Relaxed surfaces of TiCuSn (P63mc)

Miller indices refer to the conventional cell with roughly a = 4.4 Å, c = 6.0 Å. A slab's termination, or an adsorbate's site, needn't be the most stable one. Unless it was free, the lattice is the bulk crystal's, which may come from another functional.

A (10-12) slab (8 Cu, 8 Sn and 8 Ti atoms), relaxed in RPBE with the first 12 atoms held:
24
Lattice="4.4581 0 0 0 9.862 0 0 0 22.9159" pbc="T T F"
Sn 2.229 9.807 9.751
Cu 0 5.045 9.963
Ti 0 1.928 10.178
Ti 2.229 6.859 10.178
Sn 2.229 3.869 10.551
Cu 0 8.968 10.763
Sn 0 6.783 12.153
Cu 2.229 2.02 12.365
Ti 0 3.835 12.579
Ti 2.229 8.765 12.579
Sn 0 0.844 12.952
Cu 2.229 5.943 13.165
Sn 0 2.959 7.227
Cu 2.229 8.196 7.685
Ti 0 0.064 7.919
Ti 2.229 4.933 7.896
Sn 0 6.832 7.888
Cu 2.229 2.168 8.393
Cu 0 8.552 14.458
Ti 2.229 0.697 14.832
Sn 2.229 3.754 14.78
Ti 0 5.719 14.844
Cu 0 2.381 15.131
Sn 2.229 7.64 15.532

A (10-12) slab (8 Cu, 8 Sn and 8 Ti atoms), relaxed in RPBE with the first 12 atoms held:
24
Lattice="4.4581 0 0 0 9.862 0 0 0 22.9159" pbc="T T F"
Sn 0 2.959 5.977
Cu 2.229 8.196 6.435
Ti 2.229 4.933 6.646
Sn 0 6.832 6.638
Ti 0 0.064 6.669
Cu 2.229 2.168 7.143
Sn 2.229 9.807 8.501
Cu 0 5.045 8.713
Ti 0 1.928 8.928
Ti 2.229 6.859 8.928
Sn 2.229 3.869 9.301
Cu 0 8.968 9.513
Sn 0 6.795 10.887
Cu 2.229 2.187 11.293
Ti 0 3.926 11.412
Ti 2.229 8.784 11.373
Sn 0 0.84 11.653
Cu 2.229 5.829 11.918
Cu 0 8.585 13.215
Ti 2.229 0.703 13.588
Ti 0 5.761 13.61
Sn 2.229 3.777 13.675
Cu 0 2.368 13.864
Sn 2.229 7.658 14.273

A (10-12) slab (8 Cu, 8 Sn and 8 Ti atoms), relaxed in RPBE with the first 12 atoms held:
24
Lattice="4.4581 0 0 0 9.862 0 0 0 22.9159" pbc="T T F"
Sn 2.229 7.64 6.134
Cu 0 2.381 6.535
Ti 2.229 0.697 6.834
Ti 0 5.719 6.821
Sn 2.229 3.754 6.886
Cu 0 8.552 7.208
Cu 2.229 5.943 8.501
Sn 0 0.844 8.713
Ti 0 3.835 9.087
Ti 2.229 8.765 9.087
Cu 2.229 2.02 9.301
Sn 0 6.783 9.513
Sn 2.229 3.91 11.044
Cu 0 8.623 11.344
Ti 0 1.937 11.493
Ti 2.229 6.799 11.549
Sn 2.229 0.06 11.777
Cu 0 5.008 11.909
Cu 2.229 2.201 13.286
Ti 0 0.18 13.715
Ti 2.229 4.983 13.74
Sn 0 6.961 13.789
Cu 2.229 8.37 13.957
Sn 0 3.077 14.39

A (10-12) slab with H added as an adsorbate (16 Cu, 1 H, 16 Sn and 16 Ti atoms), relaxed in RPBE with the first 24 atoms held:
49
Lattice="8.9162 0 0 0 9.862 0 0 0 22.9159" pbc="T T F"
Sn 2.229 7.64 6.134
Sn 6.687 7.64 6.134
Cu 0 2.381 6.535
Cu 4.458 2.381 6.535
Ti 2.229 0.697 6.834
Ti 6.687 0.697 6.834
Ti 0 5.719 6.821
Ti 4.458 5.719 6.821
Sn 2.229 3.754 6.886
Sn 6.687 3.754 6.886
Cu 0 8.552 7.208
Cu 4.458 8.552 7.208
Cu 2.229 5.943 8.501
Cu 6.687 5.943 8.501
Sn 0 0.844 8.713
Sn 4.458 0.844 8.713
Ti 0 3.835 9.087
Ti 4.458 3.835 9.087
Ti 2.229 8.765 9.087
Ti 6.687 8.765 9.087
Cu 2.229 2.02 9.301
Cu 6.687 2.02 9.301
Sn 0 6.783 9.513
Sn 4.458 6.783 9.513
Sn 6.685 3.926 11.035
Cu 4.444 8.89 11.011
Sn 2.237 3.899 11.059
Cu 0.011 8.594 11.353
Ti 4.456 1.932 11.512
Ti 8.911 1.928 11.482
Ti 2.27 6.799 11.535
Ti 6.662 6.846 11.603
Sn 2.196 0.042 11.815
Sn 6.707 0.025 11.811
Cu 4.466 5.089 11.848
Cu 0.005 4.992 11.871
Cu 6.686 2.239 13.201
Cu 2.223 2.188 13.289
Ti 4.452 0.128 13.677
Ti 6.629 4.97 13.75
Ti 8.867 0.099 13.816
Ti 2.319 4.959 13.756
Sn 0.044 6.853 13.764
Sn 4.461 6.952 13.854
Cu 2.223 8.321 13.947
Cu 6.744 8.281 14.021
Sn 4.466 2.995 14.424
Sn 8.909 3.065 14.376
H 7.412 9.415 15.006

A (10-12) slab with H added as an adsorbate (16 Cu, 1 H, 16 Sn and 16 Ti atoms), relaxed in RPBE with the first 24 atoms held:
49
Lattice="8.9162 0 0 0 9.862 0 0 0 22.9159" pbc="T T F"
Sn 0 2.959 5.977
Sn 4.458 2.959 5.977
Cu 2.229 8.196 6.435
Cu 6.687 8.196 6.435
Ti 2.229 4.933 6.646
Ti 6.687 4.933 6.646
Sn 0 6.832 6.638
Sn 4.458 6.832 6.638
Ti 0 0.064 6.669
Ti 4.458 0.064 6.669
Cu 2.229 2.168 7.143
Cu 6.687 2.168 7.143
Sn 2.229 9.807 8.501
Sn 6.687 9.807 8.501
Cu 0 5.045 8.713
Cu 4.458 5.045 8.713
Ti 0 1.928 8.928
Ti 4.458 1.928 8.928
Ti 2.229 6.859 8.928
Ti 6.687 6.859 8.928
Sn 2.229 3.869 9.301
Sn 6.687 3.869 9.301
Cu 0 8.968 9.513
Cu 4.458 8.968 9.513
Sn 4.466 6.799 10.885
Sn 8.915 6.776 10.87
Cu 2.239 2.223 11.313
Cu 6.666 2.159 11.256
Ti 4.485 3.938 11.401
Ti 2.228 8.77 11.369
Ti 6.678 8.792 11.38
Ti 8.905 3.899 11.456
Sn 4.43 0.843 11.657
Sn 0.011 0.859 11.651
Cu 2.235 5.875 11.92
Cu 6.696 5.862 11.962
Cu 8.911 8.513 13.095
Cu 4.456 8.625 13.253
Ti 6.689 0.711 13.56
Ti 0.001 5.741 13.617
Ti 4.487 5.806 13.617
Ti 2.171 0.757 13.662
Sn 2.299 3.847 13.657
Sn 6.669 3.762 13.676
Cu 4.455 2.33 13.891
Cu 0.053 2.471 13.926
Sn 2.217 7.683 14.273
Sn 6.701 7.678 14.283
H 0.694 1.281 14.853

A (10-12) slab (16 Cu, 16 Sn and 16 Ti atoms), relaxed in RPBE with the first 24 atoms held:
48
Lattice="8.9162 0 0 0 9.862 0 0 0 22.9159" pbc="T T F"
Sn 2.229 7.64 6.134
Sn 6.687 7.64 6.134
Cu 0 2.381 6.535
Cu 4.458 2.381 6.535
Ti 2.229 0.697 6.834
Ti 6.687 0.697 6.834
Ti 0 5.719 6.821
Ti 4.458 5.719 6.821
Sn 2.229 3.754 6.886
Sn 6.687 3.754 6.886
Cu 0 8.552 7.208
Cu 4.458 8.552 7.208
Cu 2.229 5.943 8.501
Cu 6.687 5.943 8.501
Sn 0 0.844 8.713
Sn 4.458 0.844 8.713
Ti 0 3.835 9.087
Ti 4.458 3.835 9.087
Ti 2.229 8.765 9.087
Ti 6.687 8.765 9.087
Cu 2.229 2.02 9.301
Cu 6.687 2.02 9.301
Sn 0 6.783 9.513
Sn 4.458 6.783 9.513
Sn 2.231 3.908 11.048
Sn 6.686 3.908 11.048
Cu 0 8.626 11.342
Cu 4.458 8.614 11.352
Ti 0 1.93 11.492
Ti 4.458 1.936 11.491
Ti 2.226 6.795 11.549
Ti 6.69 6.795 11.549
Sn 2.231 0.059 11.777
Sn 6.685 0.059 11.777
Cu 0 4.99 11.924
Cu 4.458 5.025 11.898
Cu 2.228 2.201 13.282
Cu 6.688 2.201 13.282
Ti 0 0.176 13.715
Ti 4.458 0.176 13.719
Ti 2.24 4.982 13.746
Ti 6.676 4.982 13.746
Sn 0 6.957 13.782
Sn 4.458 6.956 13.809
Cu 2.23 8.36 13.948
Cu 6.686 8.359 13.946
Sn 0 3.074 14.392
Sn 4.458 3.06 14.399
